Relaxed point defects in HgZn3Te4 (I-42m)

Each is one defect in a periodic cell, named by the atoms that it adds and removes. Nearby atoms may have rearranged, and its site needn't be the most stable one. Unless it was free, the lattice is the bulk crystal's, which may come from another functional.

Zn in place of one Te atom (Hg6Te23Zn19, charge -2), relaxed in r2SCAN:
48
Lattice="3.1155 -9.3465 -6.2054 3.1155 9.3465 -6.2054 9.3465 -3.1155 6.2054" pbc="T T T"
Zn 6.173 -3.018 -9.436
Zn 6.245 2.614 -9.409
Zn 9.357 0.063 -9.125
Te 4.747 -4.724 -7.97
Te 7.722 -1.543 -7.798
Te 4.647 1.362 -7.722
Zn 5.924 -6.614 -6.439
Zn 6.23 -0.082 -6.182
Hg 9.271 -3.208 -6.084
Hg 3.249 -7.766 -5.703
Te 14.095 -4.556 -4.771
Te 7.563 -4.953 -4.675
Te 4.739 -1.58 -4.597
Te 11.017 -1.54 -4.57
Te 7.756 1.443 -4.627
Te 4.78 4.779 -4.623
Zn 5.362 -7.577 -4.3
Zn 6.276 3.107 -3.173
Zn 9.289 -6.275 -3.136
Zn 6.228 -3.255 -3.131
Zn 12.496 -3.276 -3.134
Zn 3.066 -0.131 -3.109
Zn 9.372 -0.043 -3.108
Te 4.631 1.589 -1.788
Te 10.79 -10.792 -1.701
Te 4.518 -4.725 -1.711
Te 7.829 -1.686 -1.656
Te 10.8 -4.669 -1.634
Te 10.832 1.642 -1.631
Te 7.855 4.607 -1.629
Te 7.967 -7.884 -1.481
Te 1.518 -1.463 -1.466
Hg 6.236 -6.181 -0.054
Zn 3.086 -3.084 -0.141
Hg 12.436 -6.351 -0.015
Zn 9.328 -3.141 -0.037
Hg 6.169 -0.002 -0.026
Zn 9.438 3.212 0.005
Zn 9.444 -9.351 0.085
Hg 12.432 0.016 0.053
Te 7.848 1.69 1.512
Te 7.875 -4.603 1.623
Te 10.782 -1.666 1.604
Te 4.536 -1.624 1.601
Te 10.871 -7.889 1.761
Zn 6.186 -3.121 3.049
Zn 9.271 0.049 3.019
Zn 9.444 -6.153 3.189

Zn in place of one Te atom (Hg6Te23Zn19, charge -4), relaxed in r2SCAN:
48
Lattice="3.1155 -9.3465 -6.2054 3.1155 9.3465 -6.2054 9.3465 -3.1155 6.2054" pbc="T T T"
Zn 6.137 -3.033 -9.389
Te 4.706 -4.738 -7.94
Te 4.782 1.5 -7.87
Te 7.75 -1.58 -7.831
Zn 6.261 -0.044 -6.31
Zn 5.704 -6.638 -6.242
Hg 3.136 3.016 -6.216
Hg 9.201 -3.223 -5.947
Hg 3.822 -8.721 -5.735
Te 13.994 -4.624 -4.742
Te 7.743 1.458 -4.661
Te 7.489 -5 -4.639
Te 4.78 -1.508 -4.643
Te 11.054 -1.45 -4.586
Te 4.723 4.764 -4.601
Zn 5.15 -7.357 -4.025
Zn 6.122 -9.31 -3.262
Zn 3.247 -6.254 -3.317
Zn 6.244 3.086 -3.154
Zn 9.252 -6.274 -3.105
Zn 6.231 -3.21 -3.123
Zn 12.515 -3.152 -3.141
Zn 3.114 -0.088 -3.116
Zn 9.395 0.012 -3.14
Zn 9.362 6.233 -3.073
Te 10.804 -4.603 -1.673
Te 7.864 -1.637 -1.682
Te 4.556 1.646 -1.698
Te 10.876 -10.919 -1.582
Te 7.945 -7.968 -1.557
Te 1.579 -1.588 -1.598
Te 10.827 1.648 -1.6
Te 7.816 4.604 -1.622
Te 4.551 -4.512 -1.547
Hg 6.273 -6.229 -0.141
Zn 9.484 -9.355 0.004
Hg 12.45 -6.278 -0.042
Zn 9.335 -3.122 -0.038
Zn 3.085 -3.035 0.003
Hg 6.131 -0.017 -0.047
Zn 9.342 3.18 0.019
Te 7.856 -4.594 1.589
Te 10.766 -1.655 1.631
Te 7.806 1.642 1.556
Te 10.821 -7.804 1.661
Te 4.615 -1.671 1.651
Zn 9.36 -6.18 3.117
Zn 9.206 -0.002 3.112

Zn in place of one Te atom (Hg6Te23Zn19, charge +1, atomic moments summing to 0.5 μB), relaxed in r2SCAN:
48
Lattice="3.1155 -9.3465 -6.2054 3.1155 9.3465 -6.2054 9.3465 -3.1155 6.2054" pbc="T T T"
Zn 6.277 -3.121 -9.297
Zn 6.147 3.011 -9.253
Zn 9.66 -0.308 -8.978
Te 4.792 -4.753 -7.823
Te 7.684 -1.445 -7.796
Te 4.685 1.48 -7.732
Zn 6.256 -6.357 -6.283
Hg 3.139 -3.148 -6.2
Hg 9.316 -3.123 -6.152
Hg 9.294 3.196 -6.156
Zn 6.24 6.227 -6.184
Zn 6.217 0.043 -6.147
Zn 12.442 0.056 -6.143
Zn 4.601 -7.3 -4.707
Te 7.654 -4.809 -4.606
Te 4.759 -1.498 -4.586
Te 10.982 -1.472 -4.573
Te 7.741 1.49 -4.565
Te 4.783 4.771 -4.568
Te 13.963 -4.713 -4.521
Zn 9.357 -6.208 -3.139
Zn 6.224 -3.143 -3.096
Zn 3.151 0.031 -3.142
Zn 9.366 0.004 -3.08
Zn 6.296 3.15 -3.099
Zn 12.434 -3.09 -3.049
Te 4.67 1.622 -1.672
Te 10.812 -10.716 -1.623
Te 7.863 -7.792 -1.583
Te 4.555 -4.611 -1.639
Te 10.835 -4.628 -1.608
Te 7.892 -1.67 -1.633
Te 1.692 -1.598 -1.607
Te 10.831 1.68 -1.611
Te 7.887 4.663 -1.604
Hg 12.228 6.062 -0.236
Hg 6.353 0.055 -0.055
Zn 9.375 -3.123 -0.009
Zn 9.371 3.176 0
Hg 12.416 0.075 0.061
Te 7.889 -4.567 1.632
Te 4.645 -1.589 1.561
Te 10.818 -1.631 1.627
Te 7.905 1.679 1.613
Te 10.842 -7.857 1.658
Zn 9.364 -6.201 3.115
Zn 6.253 -3.076 3.089
Zn 9.394 0.045 3.085

Zn in place of one Te atom (Hg6Te23Zn19, charge -3, atomic moments summing to 0.6 μB), relaxed in r2SCAN:
48
Lattice="3.1155 -9.3465 -6.2054 3.1155 9.3465 -6.2054 9.3465 -3.1155 6.2054" pbc="T T T"
Zn 6.358 2.745 -9.451
Zn 6.155 -3.048 -9.403
Zn 9.337 0.034 -9.268
Te 4.733 -4.765 -7.951
Te 7.732 -1.552 -7.815
Te 4.704 1.426 -7.774
Zn 5.862 -6.681 -6.379
Zn 6.241 -0.058 -6.227
Hg 3.107 3.093 -6.177
Hg 9.247 -3.201 -6.002
Hg 3.379 -8.159 -5.69
Te 7.522 -4.951 -4.667
Te 14.038 -4.612 -4.745
Te 4.748 -1.548 -4.617
Te 11.053 -1.492 -4.572
Te 7.761 1.45 -4.638
Te 4.756 4.775 -4.615
Zn 5.32 -7.445 -4.176
Zn 6.274 3.105 -3.173
Zn 9.249 -6.267 -3.127
Zn 6.209 -3.233 -3.116
Zn 12.511 -3.217 -3.125
Zn 3.066 -0.118 -3.115
Zn 9.398 -0.015 -3.117
Te 4.616 1.6 -1.777
Te 10.773 -10.824 -1.693
Te 10.808 -4.654 -1.655
Te 7.852 -1.669 -1.674
Te 4.501 -4.594 -1.618
Te 10.842 1.651 -1.621
Te 7.834 4.617 -1.632
Te 7.939 -7.91 -1.508
Te 1.5 -1.463 -1.494
Hg 6.231 -6.174 -0.098
Zn 3.061 -3.02 -0.078
Hg 12.452 -6.343 -0.024
Zn 9.335 -3.146 -0.045
Hg 6.157 -0.016 -0.041
Zn 9.382 3.195 -0.008
Zn 9.47 -9.328 0.053
Te 7.821 1.676 1.528
Te 7.887 -4.619 1.609
Te 4.578 -1.65 1.612
Te 10.772 -1.661 1.602
Te 10.896 -7.889 1.735
Zn 9.237 0.02 3.044
Zn 6.214 -3.129 3.06
Zn 9.455 -6.175 3.163

Te in place of one Zn atom (Hg16Te65Zn47, charge +2), relaxed in r2SCAN:
128
Lattice="0 -12.4619 -12.4109 -12.4619 0 -12.4109 12.4619 0 -12.4109" pbc="T T T"
Te -1.651 -10.82 -32.843
Te -4.776 -10.99 -29.388
Te -1.475 -7.694 -29.387
Te 1.672 -10.798 -29.224
Zn -3.191 -12.41 -27.828
Zn -0.069 -9.291 -27.827
Te -7.88 -10.816 -26.446
Te -1.659 -10.82 -26.385
Te 4.604 -10.814 -26.411
Te -4.587 -7.876 -26.425
Te 1.649 -7.859 -26.412
Te -1.65 -4.585 -26.446
Hg -0.045 -6.24 -24.851
Hg -6.227 -12.419 -24.846
Zn -3.137 -9.324 -24.771
Zn 3.114 -9.348 -24.79
Te -10.825 -10.83 -23.253
Te -1.641 -1.637 -23.251
Te -4.596 -10.831 -23.183
Te 1.636 -10.828 -23.192
Te 7.834 -10.819 -23.233
Te -7.856 -7.858 -23.204
Te -1.632 -7.867 -23.183
Te 4.602 -7.859 -23.202
Te -4.604 -4.606 -23.202
Te 1.638 -4.621 -23.225
Zn -9.267 -12.385 -21.817
Zn -0.088 -3.207 -21.825
Zn 0.002 -9.356 -21.708
Zn 6.212 -9.351 -21.719
Zn -6.219 -9.322 -21.738
Zn -3.144 -6.249 -21.737
Zn 3.109 -6.25 -21.72
Te 1.636 -1.648 -20.411
Te -7.671 -10.996 -20.242
Te -1.468 -10.999 -20.235
Te 4.755 -10.987 -20.229
Te -10.994 -7.68 -20.242
Te -4.767 -7.7 -20.226
Te 1.475 -7.709 -20.227
Te 7.691 -7.694 -20.247
Te -7.698 -4.768 -20.228
Te -1.472 -4.796 -20.243
Te 4.776 -4.778 -20.25
Te -4.794 -1.471 -20.244
Hg -3.113 -9.353 -18.666
Hg -9.227 -9.235 -18.741
Hg -3.23 -3.231 -18.746
Zn -6.198 -12.459 -18.598
Hg 3.115 -9.349 -18.627
Zn -0.005 -6.265 -18.599
Zn -12.454 -6.208 -18.595
Zn -6.23 -6.231 -18.603
Zn 6.235 -6.235 -18.59
Te -0.009 -0.001 -18.638
Hg 9.243 -9.25 -18.519
Hg 3.227 -3.231 -18.514
Te -4.739 -10.971 -16.997
Te 1.483 -10.981 -16.996
Te -7.695 -7.697 -16.97
Te -1.492 -7.726 -16.999
Te 4.753 -7.717 -16.995
Te -4.764 -4.764 -16.972
Te 1.478 -4.782 -16.976
Te 7.715 -4.752 -16.994
Te -10.97 -4.742 -16.997
Te -7.724 -1.493 -17
Te 4.776 -1.48 -16.976
Te -1.673 -1.681 -16.808
Zn -6.215 -9.355 -15.513
Zn -0.002 -9.353 -15.527
Zn 6.224 -9.327 -15.492
Zn -9.353 -6.216 -15.512
Zn -3.11 -6.25 -15.515
Zn 3.145 -6.249 -15.493
Zn 9.325 -6.227 -15.495
Zn -6.252 -3.113 -15.516
Zn 6.243 -3.144 -15.494
Zn 0.066 -3.188 -15.421
Zn 3.178 -0.072 -15.418
Te -1.653 -10.814 -14.038
Te -4.589 -7.875 -14.027
Te 1.648 -7.883 -14.037
Te -7.875 -4.592 -14.022
Te -1.654 -4.609 -14
Te 4.589 -4.591 -14.013
Te -10.812 -1.655 -14.039
Te -4.613 -1.661 -13.997
Te 1.65 -1.658 -13.975
Te 7.881 -1.652 -14.038
Zn -3.114 -9.347 -12.416
Zn 3.142 -9.322 -12.413
Hg -6.228 -6.234 -12.439
Hg 0.046 -6.228 -12.44
Hg 6.235 -6.232 -12.437
Zn -9.348 -3.115 -12.414
Zn -3.114 -3.118 -12.378
Zn 3.139 -3.139 -12.36
Zn 9.321 -3.142 -12.413
Hg 6.225 -0.051 -12.443
Hg 0.002 -0.004 -12.394
Te -1.641 -7.842 -10.817
Te -4.603 -4.606 -10.79
Te 1.634 -4.599 -10.773
Te -7.845 -1.642 -10.811
Te -1.636 -1.638 -10.78
Te 4.596 -1.633 -10.772
Zn 0.078 -9.267 -9.417
Zn 9.247 -0.079 -9.424
Zn -3.11 -6.215 -9.308
Zn 3.138 -6.224 -9.323
Zn -6.212 -3.111 -9.308
Zn -0.007 -3.117 -9.3
Zn 6.217 -3.144 -9.325
Zn -3.114 -0.009 -9.3
Zn 3.107 0.001 -9.297
Te -1.473 -4.762 -7.813
Te -4.756 -1.479 -7.813
Te 1.464 -1.471 -7.822
Hg 3.113 -3.118 -6.255
Hg -3.109 -3.118 -6.215
Zn 0 -0.002 -6.19
Zn 6.197 -0.004 -6.19
Te -1.482 -1.485 -4.583
Zn 0.001 -3.118 -3.113
Zn -3.112 -0.001 -3.116
Zn 3.113 -0.004 -3.114
Hg -0.002 -0.006 -0.088

Te in place of one Hg atom (Hg15Te65Zn48, charge +2), relaxed in r2SCAN:
128
Lattice="0 -12.4619 -12.4109 -12.4619 0 -12.4109 12.4619 0 -12.4109" pbc="T T T"
Te -1.473 -10.989 -32.626
Zn -6.224 -12.449 -31.004
Hg 3.112 -9.351 -31.02
Zn -0.015 -6.236 -31.004
Te -4.741 -10.973 -29.406
Te 1.482 -10.979 -29.398
Te -1.488 -7.719 -29.406
Zn -3.112 -12.449 -27.927
Zn 6.229 -9.358 -27.92
Zn -0.012 -9.348 -27.927
Zn 3.107 -6.231 -27.921
Te -7.835 -10.817 -26.436
Te -1.645 -10.816 -26.436
Te 4.575 -10.812 -26.446
Te -4.58 -7.88 -26.436
Te 1.652 -7.886 -26.448
Te -1.647 -4.624 -26.435
Hg 0.003 -6.285 -24.852
Zn -3.108 -9.348 -24.811
Zn 3.116 -9.347 -24.802
Hg 6.234 -6.232 -24.797
Zn 9.29 -9.291 -24.727
Zn 3.174 -3.17 -24.725
Te -4.587 -10.828 -23.192
Te 1.634 -10.828 -23.204
Te 7.828 -10.837 -23.201
Te -7.855 -7.852 -23.195
Te -1.629 -7.87 -23.194
Te 4.594 -7.865 -23.195
Te -4.606 -4.606 -23.195
Te 1.628 -4.631 -23.201
Te -10.702 -10.703 -23.119
Te -1.759 -1.761 -23.114
Zn 3.114 -12.445 -21.719
Zn 9.291 -12.396 -21.664
Zn -6.227 -9.356 -21.729
Zn 0.018 -9.345 -21.719
Zn 6.218 -9.337 -21.706
Zn 12.396 -9.292 -21.666
Zn -3.101 -6.233 -21.73
Zn 3.129 -6.238 -21.703
Zn 9.33 -6.225 -21.7
Zn 0.069 -3.169 -21.664
Zn 6.24 -3.128 -21.702
Zn 3.172 -0.064 -21.662
Te -7.7 -10.981 -20.218
Te -1.461 -10.999 -20.243
Te 4.767 -10.995 -20.228
Te -10.985 -7.7 -20.216
Te -4.765 -7.694 -20.242
Te 1.47 -7.694 -20.227
Te 7.693 -7.7 -20.231
Te -7.696 -4.764 -20.245
Te -1.475 -4.76 -20.219
Te 4.766 -4.765 -20.231
Te -4.762 -1.479 -20.217
Te 1.474 -1.472 -20.212
Hg -3.109 -9.351 -18.696
Hg 3.156 -9.311 -18.668
Hg 9.315 -3.149 -18.665
Hg 9.328 -9.327 -18.633
Zn -6.231 -6.229 -18.602
Zn 0.018 -6.222 -18.593
Zn 6.231 -6.231 -18.601
Hg -3.108 -3.11 -18.612
Hg 3.137 -3.132 -18.636
Zn -0.001 0.001 -18.577
Zn 6.225 -0.012 -18.594
Te -4.738 -10.967 -17.004
Te 1.498 -10.963 -17.026
Te -7.71 -7.71 -16.985
Te -1.494 -7.721 -17.005
Te 4.755 -7.707 -16.989
Te 7.709 -4.753 -16.992
Te -10.967 -4.736 -17.003
Te -4.749 -4.748 -16.987
Te 1.49 -4.738 -16.996
Te -7.721 -1.495 -17.001
Te -1.482 -1.482 -16.988
Te 4.744 -1.487 -16.995
Zn 3.178 -12.378 -15.576
Zn 0.083 -9.283 -15.577
Zn 12.378 -3.178 -15.575
Zn 9.283 -0.083 -15.574
Zn 6.251 -9.333 -15.529
Zn -3.104 -6.227 -15.509
Zn 3.129 -6.212 -15.531
Zn 9.333 -6.248 -15.53
Zn -6.226 -3.109 -15.508
Zn 0.013 -3.112 -15.517
Zn 6.213 -3.132 -15.532
Zn 3.114 -0.013 -15.517
Te -1.71 -10.75 -14.097
Te -10.754 -1.705 -14.09
Te -4.587 -7.874 -14.024
Te 1.646 -7.837 -14.026
Te -7.874 -4.587 -14.021
Te -1.648 -4.574 -14.035
Te 4.579 -4.58 -14.026
Te -4.574 -1.649 -14.035
Te 1.646 -1.645 -14.026
Te 7.838 -1.648 -14.027
Zn 3.188 -9.275 -12.471
Hg 6.231 -6.23 -12.463
Zn 9.276 -3.186 -12.468
Hg 0.003 -6.176 -12.44
Zn -3.114 -3.115 -12.39
Zn 3.11 -3.111 -12.401
Hg -6.171 0 -12.436
Hg 0.002 -0.001 -12.439
Hg 6.176 -0.004 -12.443
Te 12.46 -0.001 -12.408
Te -1.627 -7.829 -10.79
Te -4.595 -4.595 -10.783
Te 1.63 -4.588 -10.782
Te -7.828 -1.624 -10.787
Te -1.632 -1.633 -10.792
Te 4.587 -1.629 -10.783
Zn 3.101 -6.227 -9.318
Zn -0.017 -3.115 -9.307
Zn 6.226 -3.101 -9.321
Zn -3.115 -0.017 -9.308
Te -1.47 -4.768 -7.818
Te -4.767 -1.468 -7.816
Te 1.463 -1.463 -7.83
Hg 3.115 -3.109 -6.282
Zn 0.001 0 -6.201
Te -1.497 -1.495 -4.612

Hg in place of one Te atom (Hg17Te63Zn48, charge +2), relaxed in r2SCAN:
128
Lattice="0 -12.4619 -12.4109 -12.4619 0 -12.4109 12.4619 0 -12.4109" pbc="T T T"
Te -1.48 -11.011 -32.623
Zn 0.017 -12.443 -30.962
Hg 3.11 -9.352 -30.959
Zn -0.016 -6.214 -30.983
Te -4.744 -10.982 -29.411
Te 1.481 -10.978 -29.365
Te -1.484 -7.711 -29.391
Zn -3.107 -12.449 -27.927
Zn 6.233 -9.353 -27.913
Zn -0.006 -9.33 -27.899
Zn 3.109 -6.226 -27.915
Te -7.839 -10.867 -26.446
Te -1.644 -10.817 -26.43
Te 4.584 -10.809 -26.432
Te -4.589 -7.881 -26.427
Te 1.653 -7.873 -26.432
Te -1.645 -4.582 -26.434
Hg -0.01 -6.244 -24.86
Hg -6.131 -12.454 -24.84
Hg 0.005 -12.456 -24.844
Zn -3.091 -9.33 -24.808
Zn 3.115 -9.346 -24.796
Zn 9.3 -9.342 -24.787
Zn 3.119 -3.16 -24.787
Te -4.562 -10.826 -23.189
Te 1.631 -10.829 -23.203
Te 7.84 -10.828 -23.201
Te -7.884 -7.881 -23.168
Te -1.623 -7.857 -23.193
Te 4.6 -7.86 -23.199
Te -4.604 -4.601 -23.196
Te 1.633 -4.619 -23.2
Te -1.649 -1.646 -23.153
Hg -10.799 -10.799 -23.149
Zn 3.113 -12.446 -21.72
Zn 9.299 -12.439 -21.721
Zn -6.186 -9.362 -21.731
Zn 0.015 -9.345 -21.722
Zn 6.215 -9.343 -21.713
Zn -3.107 -6.229 -21.726
Zn 3.12 -6.244 -21.712
Zn 0.021 -3.161 -21.722
Zn 12.161 -9.075 -21.445
Zn 3.385 -0.299 -21.447
Te -7.7 -10.954 -20.206
Te -1.459 -10.988 -20.234
Te 4.762 -10.991 -20.228
Te -10.959 -7.698 -20.201
Te -4.763 -7.698 -20.238
Te 1.47 -7.699 -20.226
Te 7.696 -7.693 -20.237
Te -7.7 -4.76 -20.241
Te -1.475 -4.757 -20.229
Te 4.767 -4.761 -20.237
Te -4.76 -1.474 -20.228
Te 1.447 -1.477 -20.214
Hg -3.109 -9.349 -18.665
Hg 3.133 -9.33 -18.657
Hg 9.318 -9.308 -18.614
Zn -6.232 -6.228 -18.609
Zn -0.002 -6.232 -18.607
Zn 6.229 -6.23 -18.592
Hg -3.117 -3.117 -18.637
Hg 3.148 -3.141 -18.617
Hg 9.342 -3.118 -18.616
Zn -6.233 -0.001 -18.606
Zn 6.244 -0.008 -18.575
Te -4.743 -10.963 -16.996
Te 1.491 -10.969 -17.011
Te -7.703 -7.701 -16.982
Te -1.491 -7.713 -17.005
Te 4.746 -7.714 -16.985
Te -10.966 -4.74 -16.996
Te -4.75 -4.748 -17
Te 1.477 -4.741 -17
Te 7.709 -4.749 -16.984
Te -7.714 -1.49 -17.005
Te -1.484 -1.482 -16.997
Te 4.747 -1.48 -16.985
Zn 3.118 -12.446 -15.566
Zn 0.013 -9.344 -15.565
Zn 6.253 -9.336 -15.53
Zn -3.121 -6.239 -15.524
Zn 3.127 -6.205 -15.532
Zn 9.337 -6.23 -15.503
Zn -6.24 -3.12 -15.523
Zn 0.01 -3.105 -15.515
Zn 6.226 -3.12 -15.51
Zn 12.457 -3.131 -15.53
Zn 3.128 -0.007 -15.49
Zn 9.329 -0.004 -15.531
Te -1.664 -10.76 -14.037
Te -4.59 -7.869 -14.027
Te 1.595 -7.838 -14.037
Te -7.871 -4.589 -14.026
Te -1.66 -4.572 -14.046
Te 4.579 -4.585 -14.015
Te -10.76 -1.66 -14.039
Te -4.574 -1.656 -14.047
Te 1.643 -1.643 -14.02
Te 7.877 -1.643 -14.028
Zn 3.353 -9.109 -12.658
Hg 12.203 -0.261 -12.7
Hg 6.216 -0.012 -12.452
Hg -6.235 -6.236 -12.429
Hg 6.241 -6.22 -12.444
Hg 0.009 -6.132 -12.432
Zn -3.112 -3.11 -12.39
Zn 3.13 -3.089 -12.396
Zn 9.328 -3.129 -12.405
Te -1.653 -7.811 -10.83
Te -4.598 -4.597 -10.797
Te 1.634 -4.563 -10.779
Te -7.813 -1.65 -10.83
Te -1.629 -1.628 -10.795
Te 4.601 -1.619 -10.782
Zn -3.133 -6.194 -9.289
Zn 3.096 -6.187 -9.318
Zn -6.196 -3.131 -9.29
Zn -0.012 -3.096 -9.293
Zn 6.229 -3.103 -9.318
Zn -3.095 -0.011 -9.291
Te -1.469 -4.754 -7.807
Te -4.757 -1.466 -7.806
Te 1.47 -1.46 -7.822
Hg 3.114 -3.109 -6.255
Zn -0.001 0.001 -6.193
Te -1.478 -1.476 -4.576

One Hg vacancy (Hg15Te64Zn48, charge -2), relaxed in r2SCAN:
127
Lattice="0 -12.4619 -12.4109 -12.4619 0 -12.4109 12.4619 0 -12.4109" pbc="T T T"
Te -1.454 -11.004 -32.682
Zn 0.001 -12.46 -31.035
Te -4.746 -10.968 -29.418
Te 1.485 -10.977 -29.411
Te -1.492 -7.715 -29.415
Zn -3.121 -12.46 -27.938
Zn -6.245 -9.368 -27.91
Zn -0.002 -9.341 -27.936
Zn -3.096 -6.216 -27.908
Te -7.914 -10.821 -26.447
Te -1.65 -10.813 -26.44
Te 4.589 -10.822 -26.435
Te -4.591 -7.871 -26.443
Te 1.638 -7.871 -26.436
Te -1.645 -4.549 -26.443
Hg 0.003 -6.179 -24.852
Hg 6.286 -12.455 -24.849
Zn -3.124 -9.335 -24.805
Zn 3.118 -9.342 -24.809
Hg -6.23 -6.234 -24.817
Zn -9.419 -9.42 -24.742
Zn -3.044 -3.041 -24.733
Te -10.97 -10.972 -23.366
Te -1.489 -1.491 -23.36
Te -4.607 -10.836 -23.207
Te 1.632 -10.829 -23.198
Te 7.905 -10.83 -23.201
Te -7.879 -7.879 -23.206
Te -1.625 -7.855 -23.206
Te 4.602 -7.858 -23.203
Te -4.584 -4.584 -23.204
Te 1.626 -4.562 -23.197
Zn -9.418 -12.367 -21.81
Zn -12.362 -9.422 -21.807
Zn -0.099 -3.042 -21.798
Zn -3.041 -0.098 -21.802
Zn -6.245 -9.35 -21.72
Zn 6.248 -9.364 -21.747
Zn 0 -9.341 -21.713
Zn -9.35 -6.246 -21.72
Zn -3.113 -6.218 -21.719
Zn 3.096 -6.219 -21.744
Zn -6.217 -3.113 -21.719
Te 1.457 -1.454 -20.269
Te -7.71 -11.004 -20.245
Te -1.469 -10.995 -20.227
Te 4.761 -10.982 -20.23
Te -11.004 -7.709 -20.243
Te -4.761 -7.703 -20.238
Te 1.477 -7.702 -20.227
Te 7.704 -7.704 -20.238
Te -7.703 -4.76 -20.24
Te -1.464 -4.753 -20.241
Te 4.757 -4.759 -20.241
Te -4.755 -1.459 -20.242
Hg 9.378 -9.373 -18.686
Hg -9.338 -9.341 -18.663
Hg -3.124 -3.12 -18.659
Hg 3.091 -3.088 -18.686
Zn -6.226 -12.452 -18.603
Hg 3.091 -9.373 -18.611
Hg -3.119 -9.344 -18.627
Zn -12.45 -6.224 -18.6
Zn -6.232 -6.231 -18.605
Zn -0.014 -6.238 -18.599
Zn 6.231 -6.23 -18.607
Zn -6.238 -0.01 -18.6
Te -4.733 -10.988 -16.981
Te 1.478 -10.981 -16.965
Te -7.714 -7.713 -16.99
Te -1.475 -7.732 -16.98
Te 4.747 -7.717 -16.994
Te -10.989 -4.729 -16.98
Te -4.751 -4.748 -16.989
Te 1.492 -4.746 -17.007
Te 7.718 -4.744 -16.996
Te -7.732 -1.473 -16.979
Te -1.483 -1.483 -17.001
Te 4.747 -1.492 -17.005
Zn -6.216 -9.348 -15.517
Zn -9.349 -6.214 -15.517
Zn -3.116 -6.247 -15.518
Zn 3.096 -6.244 -15.5
Zn -6.249 -3.115 -15.516
Zn 0.002 -3.123 -15.526
Zn 6.246 -3.097 -15.498
Zn 3.122 -0.002 -15.525
Zn -3.033 -12.364 -15.433
Zn -0.099 -9.431 -15.433
Zn -12.365 -3.032 -15.432
Zn -9.433 -0.1 -15.434
Te -4.569 -7.894 -14.021
Te 1.642 -7.91 -14.037
Te -7.903 -4.562 -14.018
Te -1.641 -4.59 -14.025
Te 4.592 -4.592 -14.03
Te -4.59 -1.638 -14.027
Te 1.649 -1.649 -14.03
Te 7.912 -1.642 -14.034
Te -1.474 -10.989 -13.861
Te -10.993 -1.471 -13.86
Zn -3.025 -9.424 -12.484
Hg -6.234 -6.228 -12.475
Zn -9.442 -3.027 -12.477
Hg 0 -6.278 -12.441
Zn -3.12 -3.118 -12.398
Zn 3.13 -3.121 -12.395
Hg -6.281 -0.002 -12.443
Hg 0.002 0 -12.44
Te -1.626 -7.897 -10.79
Te -4.604 -4.603 -10.793
Te 1.628 -4.603 -10.796
Te -7.9 -1.629 -10.794
Te -1.633 -1.631 -10.788
Te 4.608 -1.622 -10.795
Zn -3.098 -6.246 -9.334
Zn -6.247 -3.099 -9.335
Zn -0.001 -3.121 -9.304
Zn -3.123 -0.002 -9.304
Zn 3.12 0 -9.301
Te -1.479 -4.76 -7.819
Te -4.762 -1.48 -7.819
Te 1.465 -1.467 -7.814
Hg -3.087 -3.088 -6.201
Hg 3.121 -3.119 -6.217
Zn -0.001 0.001 -6.157
Te -1.48 -1.479 -4.555
